Relaxed structures from a DFT study of these cases:
- MoCl5 adsorbed on a full inhibitor layer of phenol (bound by phenol + OH* → C6H5O* + H2O; 3.6 per nm²) on amorphous Al2O3 with 7.2 OH per nm²
- the reaction [C6H5O]* + MoCl5 → Cl* + [C6H5O]MoCl4 at a full inhibitor layer of phenol (bound by phenol + OH* → C6H5O* + H2O; 3.6 per nm²) on amorphous Al2O3 with 7.2 OH per nm²
- the reaction O-H* + MoCl5 → O-MoCl4* + HCl at a full inhibitor layer of phenol (bound by phenol + OH* → C6H5O* + H2O; 3.6 per nm²) on amorphous Al2O3 with 7.2 OH per nm²
- MoCl5 adsorbed on a full inhibitor layer of phenol (bound by phenol + OH* → C6H5O* + H2O; 3.6 per nm²), less one molecule per cell, on amorphous Al2O3 with 7.2 OH per nm²
- the reaction [C6H5O]* + MoCl5 → Cl* + [C6H5O]MoCl4 at a full inhibitor layer of phenol (bound by phenol + OH* → C6H5O* + H2O; 3.6 per nm²), less one molecule per cell, on amorphous Al2O3 with 7.2 OH per nm²
- the reaction O-H* + MoCl5 → O-MoCl4* + HCl at a full inhibitor layer of phenol (bound by phenol + OH* → C6H5O* + H2O; 3.6 per nm²), less one molecule per cell, on amorphous Al2O3 with 7.2 OH per nm²
- the reaction MoCl5 → MoCl4* + Cl* at a full inhibitor layer of phenol (bound by phenol + OH* → C6H5O* + H2O; 3.6 per nm²), less one molecule per cell, on amorphous Al2O3 with 7.2 OH per nm²

They can include metastable forms and reference structures, such as a clean host or a free molecule. Learned potentials proposed many of the starting structures, and made any amorphous part.

A slab (Al36C18H26O61), relaxed in r2SCAN+rVV10 with the first 52 atoms held:
141
Lattice="10.3634 0 0 -0.0736 10.699 0 0 0 30" pbc="T T F"
H 0.559 4.656 6
H 9.607 0.713 6.199
H 5.632 10.403 6.731
O 0.467 5.129 6.829
O 9.748 10.666 6.761
H 9.216 6.821 7.071
O 5.081 10.394 7.52
H 5.85 3.325 7.611
H 1.074 0.032 7.696
O 8.667 6.339 7.703
O 9.895 2.857 7.856
O 7.309 9.059 7.923
O 7.394 1.112 8.008
O 5.21 2.731 8.013
O 2.407 3.369 8.13
Al 9.449 4.684 8.081
Al 1.776 5.05 8.104
O 2.843 6.349 8.106
Al 8.641 10.293 8.097
O 1.708 0.529 8.281
Al 1.059 2.227 8.485
Al 5.694 1.061 8.626
O 7.882 4.029 8.639
O 9.609 8.793 8.656
Al 8.473 2.212 8.85
Al 5.698 9.097 8.78
Al 8.071 7.672 8.858
O 3.776 9.044 9.201
Al 3.864 3.176 9.336
O 0.419 4.942 9.326
O 9.387 0.712 9.424
Al 3.141 7.388 9.432
O 4.031 1.361 9.509
O 6.329 7.542 9.528
Al 2.936 10.63 9.5
O 5.972 10.427 9.972
Al 6.879 4.149 10.114
O 0.801 2.328 10.245
O 5.134 4.168 10.174
Al 10.305 8.272 10.16
O 1.593 7.613 10.329
O 9.011 7.104 10.36
O 7.605 2.534 10.503
O 2.728 4.054 10.619
Al 0.226 0.58 10.739
O 4.096 6.629 10.674
Al 0.954 4.024 10.781
O 1.936 10.629 10.955
O 7.274 5.504 11.122
Al 5.875 6.843 11.183
O 9.971 9.604 11.252
Al 4.009 4.947 11.604
Al 5.874 10.116 11.635
Al 8.893 5.925 11.696
O 10.075 4.566 11.949
Al 8.005 1.813 12.095
Al 2.009 7.282 12.089
O 9.72 1.297 12.202
O 6.37 8.457 12.196
O 4.387 10.564 12.496
O 6.872 0.538 12.593
O 2.495 5.651 12.598
O 5.239 5.973 12.62
O 0.304 7.455 12.679
Al 2.555 10.42 12.683
O 4.488 3.587 12.785
Al 10.116 9.157 12.904
O 2.758 8.557 13.065
O 7.579 3.106 13.172
O 2.305 1.467 13.317
O 8.638 5.949 13.495
O 0.907 10.258 13.524
Al 0.38 1.245 13.721
Al 3.52 2.557 13.809
Al 5.999 3.365 13.801
Al 9.735 4.369 13.828
Al 7.091 8.533 13.867
Al 5.413 0.253 14.013
O 8.838 8.628 13.961
O 0.148 2.884 14.327
Al 2.276 5.431 14.345
Al 5.139 6.18 14.323
Al 9.974 7.062 14.442
O 5.075 1.915 14.501
O 0.573 5.536 14.547
O 6.505 7.174 14.797
O 6.654 10.002 14.817
O 2.852 3.827 14.896
O 6.034 4.749 14.919
O 3.513 6.631 14.874
Al 2.852 8.385 14.939
O 3.928 9.992 14.909
O 9.446 0.811 14.968
Al 7.651 5.644 15.07
O 1.003 8.055 15.186
O 8.636 4.184 15.334
Al 9.242 2.535 15.7
H 2.443 3.521 15.735
Al 8.06 10.658 15.727
O 8.86 6.767 15.917
H 3.988 10.22 15.852
H 0.906 8.229 16.135
O 7.674 1.607 16.345
H 8.549 7.617 16.288
O 2.862 8.517 16.736
O 8.48 9.405 16.883
H 7.014 1.889 16.98
H 5.507 8.611 16.971
O 10.163 2.602 17.191
H -0.001 5.216 17.362
C 0.914 3.279 17.453
H 2.114 1.506 17.6
C 0.921 4.682 17.553
C 2.122 2.589 17.659
C 3.548 9.187 17.666
C 4.953 9.192 17.703
C 2.093 5.36 17.866
H 2.085 6.444 17.929
C 3.287 3.28 17.992
C 3.282 4.667 18.091
C 9.12 9.436 18.085
H 4.196 2.717 18.172
H 9.377 7.298 18.152
H 9.124 0.878 18.328
H 4.187 5.207 18.342
H 1.764 9.901 18.61
C 2.847 9.916 18.637
C 9.54 8.235 18.669
C 5.624 9.917 18.683
H 6.707 9.89 18.718
C 9.335 10.633 18.773
C 3.528 10.631 19.61
C 4.92 10.642 19.638
C 10.146 8.238 19.919
C 9.938 10.62 20.025
H 3.036 0.488 20.35
H 0.102 7.296 20.349
H 5.525 0.494 20.405
H 10.169 0.863 20.539
C -0.021 9.426 20.611
H 0.451 9.423 21.585

A slab (Al36C18H26O61), relaxed in r2SCAN+rVV10 with the first 52 atoms held:
141
Lattice="10.3634 0 0 -0.0736 10.699 0 0 0 30" pbc="T T F"
H 0.559 4.656 6
H 9.607 0.713 6.199
H 5.632 10.403 6.731
O 0.467 5.129 6.829
O 9.748 10.666 6.761
H 9.216 6.821 7.071
O 5.081 10.394 7.52
H 5.85 3.325 7.611
H 1.074 0.032 7.696
O 8.667 6.339 7.703
O 9.895 2.857 7.856
O 7.309 9.059 7.923
O 7.394 1.112 8.008
O 5.21 2.731 8.013
O 2.407 3.369 8.13
Al 9.449 4.684 8.081
Al 1.776 5.05 8.104
O 2.843 6.349 8.106
Al 8.641 10.293 8.097
O 1.708 0.529 8.281
Al 1.059 2.227 8.485
Al 5.694 1.061 8.626
O 7.882 4.029 8.639
O 9.609 8.793 8.656
Al 8.473 2.212 8.85
Al 5.698 9.097 8.78
Al 8.071 7.672 8.858
O 3.776 9.044 9.201
Al 3.864 3.176 9.336
O 0.419 4.942 9.326
O 9.387 0.712 9.424
Al 3.141 7.388 9.432
O 4.031 1.361 9.509
O 6.329 7.542 9.528
Al 2.936 10.63 9.5
O 5.972 10.427 9.972
Al 6.879 4.149 10.114
O 0.801 2.328 10.245
O 5.134 4.168 10.174
Al 10.305 8.272 10.16
O 1.593 7.613 10.329
O 9.011 7.104 10.36
O 7.605 2.534 10.503
O 2.728 4.054 10.619
Al 0.226 0.58 10.739
O 4.096 6.629 10.674
Al 0.954 4.024 10.781
O 1.936 10.629 10.955
O 7.274 5.504 11.122
Al 5.875 6.843 11.183
O 9.971 9.604 11.252
Al 4.009 4.947 11.604
Al 5.874 10.114 11.637
Al 8.894 5.922 11.699
O 10.066 4.546 11.953
Al 8.004 1.808 12.092
Al 2 7.283 12.085
O 9.727 1.309 12.209
O 6.369 8.453 12.195
O 4.385 10.55 12.5
O 6.873 0.537 12.592
O 2.489 5.663 12.58
O 5.239 5.973 12.618
O 0.289 7.443 12.668
Al 2.548 10.405 12.687
O 4.502 3.589 12.789
Al 10.104 9.143 12.902
O 2.747 8.549 13.071
O 7.597 3.104 13.175
O 2.3 1.44 13.307
O 8.623 5.933 13.496
O 0.89 10.241 13.535
Al 0.371 1.225 13.73
Al 3.515 2.546 13.785
Al 6.008 3.348 13.802
Al 9.711 4.344 13.827
Al 7.082 8.521 13.869
Al 5.399 0.239 14.023
O 8.829 8.614 13.96
Al 2.263 5.424 14.326
Al 5.138 6.167 14.319
O 0.2 2.879 14.388
Al 9.963 7.045 14.44
O 5.069 1.908 14.492
O 0.554 5.52 14.525
O 2.613 3.737 14.763
O 6.497 7.163 14.801
O 6.647 9.991 14.817
H 1.686 3.361 14.899
O 6.029 4.734 14.918
O 3.509 6.597 14.872
Al 2.845 8.365 14.944
O 3.917 9.982 14.915
O 9.414 0.83 14.959
Al 7.643 5.63 15.073
O 0.996 8.027 15.184
O 8.627 4.158 15.331
Al 8.051 10.645 15.732
Al 9.213 2.52 15.756
O 8.851 6.747 15.916
H 3.959 10.218 15.857
H 0.903 8.189 16.137
H 8.546 7.598 16.289
O 7.645 1.581 16.367
O 2.858 8.494 16.73
H 5.508 8.514 16.943
O 8.515 9.387 16.864
H 7.022 1.832 17.051
O 10.088 2.589 17.259
H 0.075 5.186 17.379
C 0.891 3.209 17.498
C 0.974 4.607 17.552
H 1.972 1.372 17.694
C 2.049 2.453 17.711
C 3.571 9.132 17.665
C 4.976 9.092 17.691
C 2.196 5.227 17.79
H 2.253 6.312 17.819
C 3.264 3.082 17.954
C 3.349 4.469 17.987
H 4.145 2.472 18.128
H 9.546 7.288 18.057
C 9.167 9.411 18.063
H 4.297 4.961 18.175
H 9.062 0.838 18.377
C 9.658 8.217 18.602
H 1.817 9.89 18.626
C 2.9 9.87 18.648
H 6.755 9.715 18.711
C 5.674 9.778 18.682
C 9.324 10.594 18.789
C 3.607 10.55 19.627
C 4.999 10.511 19.651
C 10.269 8.21 19.85
C 9.935 10.573 20.036
H 0.28 7.273 20.245
H 5.626 0.333 20.423
H 3.138 0.421 20.372
H 10.12 0.806 20.579
C 0.041 9.384 20.581
H 0.519 9.374 21.552

A slab (Al36C18H26O61), relaxed in r2SCAN+rVV10 with the first 52 atoms held:
141
Lattice="10.3634 0 0 -0.0736 10.699 0 0 0 30" pbc="T T F"
H 0.559 4.656 6
H 9.607 0.713 6.199
H 5.632 10.403 6.731
O 0.467 5.129 6.829
O 9.748 10.666 6.761
H 9.216 6.821 7.071
O 5.081 10.394 7.52
H 5.85 3.325 7.611
H 1.074 0.032 7.696
O 8.667 6.339 7.703
O 9.895 2.857 7.856
O 7.309 9.059 7.923
O 7.394 1.112 8.008
O 5.21 2.731 8.013
O 2.407 3.369 8.13
Al 9.449 4.684 8.081
Al 1.776 5.05 8.104
O 2.843 6.349 8.106
Al 8.641 10.293 8.097
O 1.708 0.529 8.281
Al 1.059 2.227 8.485
Al 5.694 1.061 8.626
O 7.882 4.029 8.639
O 9.609 8.793 8.656
Al 8.473 2.212 8.85
Al 5.698 9.097 8.78
Al 8.071 7.672 8.858
O 3.776 9.044 9.201
Al 3.864 3.176 9.336
O 0.419 4.942 9.326
O 9.387 0.712 9.424
Al 3.141 7.388 9.432
O 4.031 1.361 9.509
O 6.329 7.542 9.528
Al 2.936 10.63 9.5
O 5.972 10.427 9.972
Al 6.879 4.149 10.114
O 0.801 2.328 10.245
O 5.134 4.168 10.174
Al 10.305 8.272 10.16
O 1.593 7.613 10.329
O 9.011 7.104 10.36
O 7.605 2.534 10.503
O 2.728 4.054 10.619
Al 0.226 0.58 10.739
O 4.096 6.629 10.674
Al 0.954 4.024 10.781
O 1.936 10.629 10.955
O 7.274 5.504 11.122
Al 5.875 6.843 11.183
O 9.971 9.604 11.252
Al 4.009 4.947 11.604
Al 5.872 10.116 11.64
Al 8.893 5.921 11.695
O 10.069 4.549 11.952
Al 8.002 1.805 12.092
Al 2.002 7.29 12.085
O 9.726 1.308 12.209
O 6.367 8.456 12.199
O 4.386 10.55 12.511
O 6.878 0.53 12.597
O 2.486 5.668 12.573
O 5.237 5.968 12.613
O 0.297 7.45 12.681
Al 2.548 10.404 12.69
O 4.503 3.583 12.782
Al 10.101 9.147 12.902
O 2.746 8.55 13.081
O 7.589 3.101 13.172
O 2.299 1.438 13.305
O 8.63 5.933 13.49
O 0.889 10.241 13.536
Al 0.373 1.226 13.728
Al 3.517 2.543 13.781
Al 6.004 3.349 13.8
Al 9.716 4.355 13.825
Al 7.084 8.533 13.876
Al 5.399 0.236 14.04
O 8.831 8.619 13.96
Al 2.263 5.43 14.314
Al 5.138 6.173 14.313
O 0.203 2.885 14.377
Al 9.965 7.055 14.449
O 5.067 1.909 14.496
O 0.557 5.528 14.539
O 2.606 3.743 14.734
O 6.504 7.159 14.778
O 6.656 10 14.84
H 1.675 3.365 14.86
O 6.023 4.736 14.916
O 3.508 6.597 14.869
O 3.916 9.978 14.927
O 9.422 0.837 14.967
Al 2.834 8.364 14.957
Al 7.639 5.632 15.059
O 0.996 8.041 15.22
O 8.619 4.155 15.318
Al 9.223 2.53 15.751
Al 8.073 10.633 15.758
O 8.839 6.744 15.905
H 3.941 10.211 15.87
H 0.883 8.172 16.177
H 8.524 7.593 16.28
O 7.694 1.569 16.425
O 2.897 8.496 16.752
O 8.547 9.353 16.858
H 7.113 1.808 17.149
O 10.125 2.678 17.235
H 1.942 1.288 17.304
H 4.829 6.799 17.283
C 0.981 3.19 17.439
C 2.101 2.349 17.469
C 3.953 8.737 17.541
C 1.162 4.565 17.636
H 0.294 5.213 17.587
H 4.223 2.205 17.725
C 3.366 2.871 17.707
C 4.948 7.771 17.747
C 3.54 4.236 17.909
C 2.432 5.079 17.866
C 9.444 9.313 17.886
H 9.822 0.746 18.007
H 2.553 6.148 18.011
H 3.357 0 18.079
H 4.528 4.637 18.106
H 9.343 7.168 18.091
C 4.089 9.981 18.173
C 9.798 8.08 18.449
C 10.014 10.475 18.406
C 6.052 8.058 18.535
H 6.816 7.302 18.685
C 5.205 10.259 18.958
C 6.198 9.304 19.139
C 0.58 10.399 19.436
H 5.354 0.523 19.454
C 0.372 8.019 19.475
H 7.07 9.518 19.743
H 1.088 0.619 19.815
H 0.636 7.051 19.886
C 0.958 9.174 19.971
H 1.695 9.121 20.763

A slab (Al36C18Cl5H26MoO61, net moment 1 μB), relaxed in r2SCAN+rVV10 with the first 52 atoms held:
147
Lattice="10.3634 0 0 -0.0736 10.699 0 0 0 27.5" pbc="T T F"
H 0.559 4.656 6
H 9.607 0.713 6.199
H 5.632 10.403 6.731
O 0.467 5.129 6.829
O 9.748 10.666 6.761
H 9.216 6.821 7.071
O 5.081 10.394 7.52
H 5.85 3.325 7.611
H 1.074 0.032 7.696
O 8.667 6.339 7.703
O 9.895 2.857 7.856
O 7.309 9.059 7.923
O 7.394 1.112 8.008
O 5.21 2.731 8.013
O 2.407 3.369 8.13
Al 9.449 4.684 8.081
Al 1.776 5.05 8.104
O 2.843 6.349 8.106
Al 8.641 10.293 8.097
O 1.708 0.529 8.281
Al 1.059 2.227 8.485
Al 5.694 1.061 8.626
O 7.882 4.029 8.639
O 9.609 8.793 8.656
Al 8.473 2.212 8.85
Al 5.698 9.097 8.78
Al 8.071 7.672 8.858
O 3.776 9.044 9.201
Al 3.864 3.176 9.336
O 0.419 4.942 9.326
O 9.387 0.712 9.424
Al 3.141 7.388 9.432
O 4.031 1.361 9.509
O 6.329 7.542 9.528
Al 2.936 10.63 9.5
O 5.972 10.427 9.972
Al 6.879 4.149 10.114
O 0.801 2.328 10.245
O 5.134 4.168 10.174
Al 10.305 8.272 10.16
O 1.593 7.613 10.329
O 9.011 7.104 10.36
O 7.605 2.534 10.503
O 2.728 4.054 10.619
Al 0.226 0.58 10.739
O 4.096 6.629 10.674
Al 0.954 4.024 10.781
O 1.936 10.629 10.955
O 7.274 5.504 11.122
Al 5.875 6.843 11.183
O 9.971 9.604 11.252
Al 4.009 4.947 11.604
Al 5.862 10.119 11.637
Al 8.891 5.924 11.697
O 10.064 4.539 11.944
Al 7.989 1.822 12.094
Al 2.015 7.289 12.079
O 6.377 8.438 12.149
O 9.705 1.301 12.236
O 4.378 10.524 12.532
O 6.841 0.575 12.559
O 2.509 5.668 12.573
O 5.237 5.982 12.62
O 0.296 7.435 12.633
Al 2.534 10.427 12.698
O 4.499 3.595 12.813
Al 10.128 9.132 12.899
O 2.713 8.574 13.085
O 7.626 3.129 13.181
O 2.316 1.429 13.342
O 8.634 5.959 13.485
O 0.83 10.281 13.595
Al 0.277 1.233 13.787
Al 3.54 2.527 13.817
Al 6.029 3.345 13.808
Al 9.705 4.345 13.8
Al 7.111 8.441 13.795
Al 5.434 0.203 14.041
O 8.849 8.634 13.957
Al 2.3 5.399 14.307
Al 5.17 6.151 14.327
O 0.202 2.873 14.412
Al 9.996 7.015 14.394
O 5.105 1.885 14.49
O 0.597 5.498 14.49
O 6.72 9.918 14.678
O 2.613 3.711 14.813
O 6.527 7.148 14.811
H 1.664 3.34 14.863
O 6.052 4.722 14.915
O 3.528 6.581 14.887
Al 2.85 8.346 14.964
O 4.031 9.876 14.982
O 1.007 8.035 15.117
O 9.18 0.969 15.165
Al 7.658 5.655 15.193
O 8.718 4.237 15.314
Al 8.113 10.324 15.749
Al 9.245 2.659 15.894
O 8.966 6.753 15.876
H 4.149 10.044 15.93
H 0.755 8.378 15.988
H 8.805 7.618 16.314
O 2.762 8.535 16.746
O 9.128 9.198 16.655
O 7.756 2.615 17.013
H 10.121 5.225 17.036
H 7.441 1.688 17.147
O 0.147 2.609 17.177
Cl 6.668 10.664 17.407
C 0.43 4.891 17.815
Cl 7.135 5.534 17.796
C 3.505 8.719 17.829
H 0.787 10.404 17.769
Cl 4.83 2.687 17.918
H 4.198 6.685 17.92
H 3.074 0.101 18.004
C 0.688 3.504 17.962
C 9.395 9.209 18
C 4.23 7.656 18.401
H 0.84 6.859 18.542
H 7.659 8.061 18.515
C 0.163 9.864 18.472
C 3.548 9.977 18.452
Mo 6.79 3.461 18.666
C 1.04 5.798 18.655
C 8.566 8.522 18.885
C 1.571 3.072 18.987
H 1.743 2.007 19.096
C 4.954 7.856 19.568
C 4.27 10.161 19.62
C 1.915 5.361 19.658
C 2.172 3.995 19.815
C 0.471 9.815 19.827
Cl 8.271 2.29 19.888
H 5.498 7.024 20
H 4.371 0.442 20.084
C 8.884 8.474 20.234
C 4.975 9.102 20.187
H 1.361 10.314 20.191
H 2.392 6.082 20.31
H 2.86 3.664 20.583
Cl 5.844 4.37 20.587
C 10.021 9.117 20.712
H 8.236 7.932 20.914
H 5.546 9.251 21.095
H 10.269 9.08 21.765

A slab (Al36C18Cl5H26MoO61, net moment 1 μB), relaxed in r2SCAN+rVV10 with the first 52 atoms held:
147
Lattice="10.3634 0 0 -0.0736 10.699 0 0 0 27.5" pbc="T T F"
H 0.559 4.656 6
H 9.607 0.713 6.199
H 5.632 10.403 6.731
O 0.467 5.129 6.829
O 9.748 10.666 6.761
H 9.216 6.821 7.071
O 5.081 10.394 7.52
H 5.85 3.325 7.611
H 1.074 0.032 7.696
O 8.667 6.339 7.703
O 9.895 2.857 7.856
O 7.309 9.059 7.923
O 7.394 1.112 8.008
O 5.21 2.731 8.013
O 2.407 3.369 8.13
Al 9.449 4.684 8.081
Al 1.776 5.05 8.104
O 2.843 6.349 8.106
Al 8.641 10.293 8.097
O 1.708 0.529 8.281
Al 1.059 2.227 8.485
Al 5.694 1.061 8.626
O 7.882 4.029 8.639
O 9.609 8.793 8.656
Al 8.473 2.212 8.85
Al 5.698 9.097 8.78
Al 8.071 7.672 8.858
O 3.776 9.044 9.201
Al 3.864 3.176 9.336
O 0.419 4.942 9.326
O 9.387 0.712 9.424
Al 3.141 7.388 9.432
O 4.031 1.361 9.509
O 6.329 7.542 9.528
Al 2.936 10.63 9.5
O 5.972 10.427 9.972
Al 6.879 4.149 10.114
O 0.801 2.328 10.245
O 5.134 4.168 10.174
Al 10.305 8.272 10.16
O 1.593 7.613 10.329
O 9.011 7.104 10.36
O 7.605 2.534 10.503
O 2.728 4.054 10.619
Al 0.226 0.58 10.739
O 4.096 6.629 10.674
Al 0.954 4.024 10.781
O 1.936 10.629 10.955
O 7.274 5.504 11.122
Al 5.875 6.843 11.183
O 9.971 9.604 11.252
Al 4.009 4.947 11.604
Al 5.877 10.11 11.64
Al 8.89 5.926 11.706
O 10.048 4.531 11.931
Al 8.002 1.819 12.089
Al 2.006 7.279 12.072
O 9.709 1.285 12.247
O 6.383 8.438 12.18
O 4.384 10.515 12.517
O 6.85 0.576 12.568
O 2.502 5.666 12.566
O 5.233 5.982 12.619
O 0.291 7.414 12.632
Al 2.538 10.412 12.694
O 4.523 3.581 12.76
Al 10.114 9.115 12.897
O 2.705 8.565 13.076
O 7.666 3.143 13.172
O 2.311 1.411 13.324
O 8.61 5.905 13.507
O 0.822 10.257 13.609
Al 0.306 1.222 13.786
Al 3.541 2.527 13.755
Al 6.041 3.336 13.766
Al 9.636 4.295 13.783
Al 7.113 8.443 13.846
O 8.851 8.56 13.935
Al 5.424 0.208 14.033
Al 2.269 5.405 14.298
Al 5.17 6.135 14.324
O 5.094 1.894 14.439
O 0.235 2.877 14.357
Al 9.965 6.991 14.398
O 0.558 5.468 14.481
H 1.647 3.33 14.734
O 2.609 3.71 14.727
O 6.71 9.932 14.716
O 6.519 7.129 14.839
O 6.054 4.696 14.887
O 3.523 6.577 14.879
Al 2.849 8.34 14.939
O 3.994 9.903 14.949
O 1.012 7.982 15.143
Al 7.656 5.6 15.234
O 9.225 1.035 15.3
O 8.721 4.164 15.373
O 8.945 6.742 15.911
H 4.062 10.119 15.892
Al 7.942 10.562 15.863
Al 9.509 2.715 16.019
H 0.848 8.211 16.07
H 8.673 7.607 16.293
O 2.765 8.584 16.732
O 8.645 9.257 16.82
O 0.746 2.669 16.901
H 0.419 5.279 17.034
H 5.239 7.659 16.976
Cl 6.443 0.789 17.103
C 1.55 3.487 17.494
C 1.311 4.895 17.521
H 7.788 2.153 17.552
O 8.57 2.74 17.632
Cl 6.899 5.353 17.743
C 4.882 8.259 17.805
C 3.586 8.807 17.75
H 2.879 1.902 18.118
C 2.711 2.973 18.142
C 9.231 9.299 18.05
H 9.446 0.75 18.169
C 2.179 5.729 18.188
H 1.973 6.79 18.235
H 9.257 7.156 18.259
C 9.506 8.102 18.723
C 9.558 10.508 18.668
C 3.568 3.828 18.792
C 3.311 5.209 18.831
C 3.135 9.603 18.819
H 2.129 10.003 18.773
H 6.687 8.068 18.942
C 5.693 8.497 18.904
H 4.44 3.431 19.299
Mo 7.976 3.991 19.282
H 3.977 5.869 19.374
C 3.959 9.838 19.905
C 10.107 10.519 19.944
Cl 10.093 4.076 19.994
C 10.064 8.126 19.995
C 5.242 9.286 19.957
Cl 6.915 2.207 20.117
H 0.044 0.774 20.408
H 10.249 7.187 20.505
C -0.003 9.331 20.619
H 3.599 10.449 20.726
H 5.885 9.47 20.809
Cl 7.213 5.424 20.937
H 0.421 9.343 21.616

A slab (Al36C18H26O61), relaxed in r2SCAN+rVV10 with the first 52 atoms held:
141
Lattice="10.3634 0 0 -0.0736 10.699 0 0 0 30" pbc="T T F"
H 0.559 4.656 6
H 9.607 0.713 6.199
H 5.632 10.403 6.731
O 0.467 5.129 6.829
O 9.748 10.666 6.761
H 9.216 6.821 7.071
O 5.081 10.394 7.52
H 5.85 3.325 7.611
H 1.074 0.032 7.696
O 8.667 6.339 7.703
O 9.895 2.857 7.856
O 7.309 9.059 7.923
O 7.394 1.112 8.008
O 5.21 2.731 8.013
O 2.407 3.369 8.13
Al 9.449 4.684 8.081
Al 1.776 5.05 8.104
O 2.843 6.349 8.106
Al 8.641 10.293 8.097
O 1.708 0.529 8.281
Al 1.059 2.227 8.485
Al 5.694 1.061 8.626
O 7.882 4.029 8.639
O 9.609 8.793 8.656
Al 8.473 2.212 8.85
Al 5.698 9.097 8.78
Al 8.071 7.672 8.858
O 3.776 9.044 9.201
Al 3.864 3.176 9.336
O 0.419 4.942 9.326
O 9.387 0.712 9.424
Al 3.141 7.388 9.432
O 4.031 1.361 9.509
O 6.329 7.542 9.528
Al 2.936 10.63 9.5
O 5.972 10.427 9.972
Al 6.879 4.149 10.114
O 0.801 2.328 10.245
O 5.134 4.168 10.174
Al 10.305 8.272 10.16
O 1.593 7.613 10.329
O 9.011 7.104 10.36
O 7.605 2.534 10.503
O 2.728 4.054 10.619
Al 0.226 0.58 10.739
O 4.096 6.629 10.674
Al 0.954 4.024 10.781
O 1.936 10.629 10.955
O 7.274 5.504 11.122
Al 5.875 6.843 11.183
O 9.971 9.604 11.252
Al 4.009 4.947 11.604
Al 5.874 10.115 11.638
Al 8.894 5.923 11.698
O 10.066 4.546 11.951
Al 8.005 1.808 12.091
Al 2.001 7.282 12.084
O 9.727 1.31 12.208
O 6.368 8.453 12.195
O 4.385 10.548 12.504
O 6.874 0.537 12.591
O 2.491 5.662 12.583
O 5.239 5.972 12.617
O 0.289 7.441 12.665
Al 2.547 10.405 12.686
O 4.501 3.587 12.79
Al 10.104 9.142 12.902
O 2.746 8.549 13.071
O 7.598 3.104 13.175
O 2.302 1.44 13.309
O 8.623 5.933 13.495
O 0.89 10.242 13.532
Al 0.372 1.225 13.728
Al 3.515 2.547 13.789
Al 6.009 3.346 13.802
Al 9.712 4.345 13.824
Al 7.082 8.521 13.87
Al 5.397 0.237 14.028
O 8.828 8.611 13.955
Al 2.263 5.425 14.328
Al 5.138 6.166 14.317
O 0.202 2.88 14.385
Al 9.96 7.044 14.436
O 5.068 1.907 14.496
O 0.554 5.52 14.524
O 2.615 3.738 14.769
O 6.498 7.161 14.798
O 6.648 9.991 14.818
H 1.688 3.362 14.902
O 6.03 4.733 14.916
O 3.509 6.599 14.875
Al 2.837 8.363 14.945
O 3.916 9.977 14.922
O 9.418 0.831 14.957
Al 7.643 5.628 15.072
O 0.989 8.029 15.177
O 8.628 4.159 15.327
Al 8.052 10.65 15.731
Al 9.217 2.524 15.751
O 8.85 6.745 15.916
H 3.94 10.22 15.862
H 0.891 8.21 16.126
H 8.544 7.595 16.29
O 7.643 1.591 16.35
O 2.82 8.506 16.732
O 8.528 9.395 16.857
H 7.015 1.855 17.025
H 5.45 8.264 16.999
O 10.088 2.595 17.254
H 0.071 5.194 17.383
C 0.888 3.218 17.501
C 0.97 4.615 17.56
H 1.972 1.383 17.687
C 2.047 2.463 17.716
C 4.965 8.904 17.731
C 3.575 9.088 17.672
C 2.188 5.236 17.807
H 2.245 6.32 17.837
C 3.258 3.091 17.975
C 3.341 4.479 18.013
H 9.637 7.32 18.016
C 9.192 9.429 18.049
H 4.138 2.481 18.16
H 4.284 4.974 18.215
H 9.021 0.844 18.385
C 9.724 8.245 18.571
C 2.963 9.91 18.626
H 1.887 10.03 18.588
C 5.712 9.535 18.721
H 6.781 9.368 18.77
C 9.316 10.608 18.785
C 3.719 10.541 19.602
C 5.099 10.363 19.655
C -0.021 8.244 19.815
C 9.937 10.594 20.028
H 0.386 7.315 20.199
H 3.297 0.486 20.32
H 5.761 0.152 20.422
H 10.094 0.824 20.581
C 0.083 9.414 20.557
H 0.566 9.409 21.526
